Relaxed structures from a DFT study of Sn on Hf's site next to interstitial H in HfO2 (P21/c)

They can include metastable forms, forms that only their symmetry keeps from distorting, and reference structures, such as a clean host or a free molecule. Many lattices were held, and may come from another functional. Learned potentials proposed many of the starting structures, and made any amorphous part.

A supercell with the defect (1 H, 47 Hf, 96 O and 1 Sn atoms, charge -1), relaxed in r2SCAN:
145
Lattice="-4.2489 10.3633 -5.2169 4.2489 10.3633 5.2169 11.0918 -5.1816 -5.2374" pbc="T T T"
Hf 7.741 5.537 -8.865
H 7.663 7.513 -8.446
O 5.926 6.429 -7.89
O 6.635 3.838 -7.719
O 6.556 9.148 -7.655
O 8.497 11.245 -7.052
O 8.476 0.855 -7.035
O 3.306 6.011 -6.996
O 8.429 5.944 -6.937
Sn 5.026 10.204 -6.78
Hf 5.068 4.95 -6.721
Hf 7.285 7.568 -6.406
Hf 7.301 2.375 -6.331
Hf 2.195 7.565 -6.308
O 9.029 8.624 -6.074
O 9.047 -1.728 -6.016
O 3.888 3.429 -6.021
O 9.043 3.418 -6.046
O -1.221 8.668 -6.014
O 3.912 8.66 -6.016
O 5.73 1.249 -5.358
O 10.855 6.434 -5.352
O 0.664 11.624 -5.358
O 5.728 11.587 -5.358
O 10.846 11.621 -5.351
O 10.871 -3.889 -5.337
O 10.851 1.252 -5.346
O 0.616 6.448 -5.335
O 5.726 6.426 -5.318
O 6.22 3.91 -5.108
O 1.097 9.112 -5.106
O 6.26 9.062 -5.073
O -1.975 11.904 -4.595
O 8.04 1.722 -4.426
O 2.937 6.915 -4.422
O 8.055 6.9 -4.443
O 2.945 12.086 -4.423
O 8.043 12.072 -4.441
Hf 9.757 7.971 -4.163
Hf -0.447 13.161 -4.161
Hf 9.833 -2.393 -4.094
Hf 4.644 2.803 -4.143
Hf 9.759 2.809 -4.148
Hf -0.48 8.013 -4.122
Hf 4.68 7.992 -4.143
Hf 4.652 13.174 -4.137
Hf 9.775 13.191 -4.136
Hf 6.856 0.209 -3.737
Hf 11.986 0.221 -3.713
Hf 1.753 5.413 -3.71
Hf 6.878 5.413 -3.726
Hf 11.99 5.399 -3.709
Hf 1.765 10.582 -3.707
Hf 6.878 10.557 -3.722
Hf 11.979 10.572 -3.713
Hf 6.88 15.762 -3.699
O 8.557 -0.888 -3.451
O 3.471 4.315 -3.43
O 8.595 4.314 -3.434
O -1.654 9.494 -3.385
O 3.476 9.492 -3.415
O 8.606 9.488 -3.438
O 8.542 14.622 -3.402
O 3.467 14.672 -3.417
O 5.301 1.335 -2.747
O 10.413 1.372 -2.737
O 0.183 6.521 -2.723
O 5.309 6.518 -2.722
O 10.425 6.515 -2.739
O 0.189 11.698 -2.725
O 5.306 11.689 -2.746
O 10.415 11.689 -2.745
O 5.288 16.883 -2.736
O 5.78 -1.331 -2.506
O 0.682 3.851 -2.502
O 5.785 3.854 -2.508
O 10.915 3.862 -2.508
O 0.685 9.029 -2.497
O 5.789 9.028 -2.491
O 10.915 9.023 -2.51
O 0.684 14.215 -2.499
O 5.768 14.203 -2.504
O 2.536 0.902 -1.89
O 7.578 0.889 -1.834
O 2.509 6.069 -1.821
O 7.625 6.057 -1.824
O 12.747 6.06 -1.822
O 2.509 11.245 -1.815
O 7.615 11.218 -1.823
O 2.501 16.434 -1.807
Hf 4.22 -0.209 -1.533
Hf -0.891 4.954 -1.51
Hf 4.226 4.978 -1.539
Hf 9.345 4.97 -1.538
Hf -0.895 10.129 -1.515
Hf 4.218 10.142 -1.533
Hf 9.338 10.138 -1.547
Hf -0.89 15.32 -1.527
Hf 4.223 15.338 -1.526
Hf 1.352 2.362 -1.103
Hf 6.438 2.395 -1.104
Hf 11.561 2.374 -1.102
Hf 1.32 7.555 -1.092
Hf 6.44 7.55 -1.097
Hf 11.579 7.557 -1.086
Hf 1.324 12.738 -1.092
Hf 6.434 12.724 -1.11
Hf 1.315 17.933 -1.072
O 3.045 3.49 -0.819
O 8.162 3.471 -0.816
O 13.268 3.474 -0.816
O 8.156 8.639 -0.822
O 3.034 8.652 -0.8
O 3.037 13.837 -0.803
O 4.865 6.438 -0.116
O 9.991 6.434 -0.128
O 4.862 11.617 -0.125
O 0.278 3.932 0.122
O 5.364 3.93 0.104
O 10.471 3.913 0.102
O 0.248 9.105 0.118
O 5.353 9.096 0.106
O 10.467 9.097 0.092
O 0.241 14.287 0.108
O 5.355 14.291 0.106
O 0.232 19.509 0.131
O 2.073 6.897 0.799
O 7.187 6.89 0.788
O 12.312 6.887 0.796
O 2.078 12.079 0.799
O 7.182 12.066 0.776
O 2.066 17.264 0.809
Hf 3.786 7.992 1.088
Hf 8.903 7.981 1.074
Hf 3.793 13.175 1.084
Hf 6.002 5.402 1.523
Hf 6.007 10.576 1.501
O 2.604 4.284 1.793
O 2.614 9.488 1.817
O 7.718 9.472 1.792
O 2.609 14.665 1.81
O 4.433 6.519 2.494
O 4.441 11.695 2.495
O 4.927 9.033 2.725
Hf 3.371 10.152 3.716
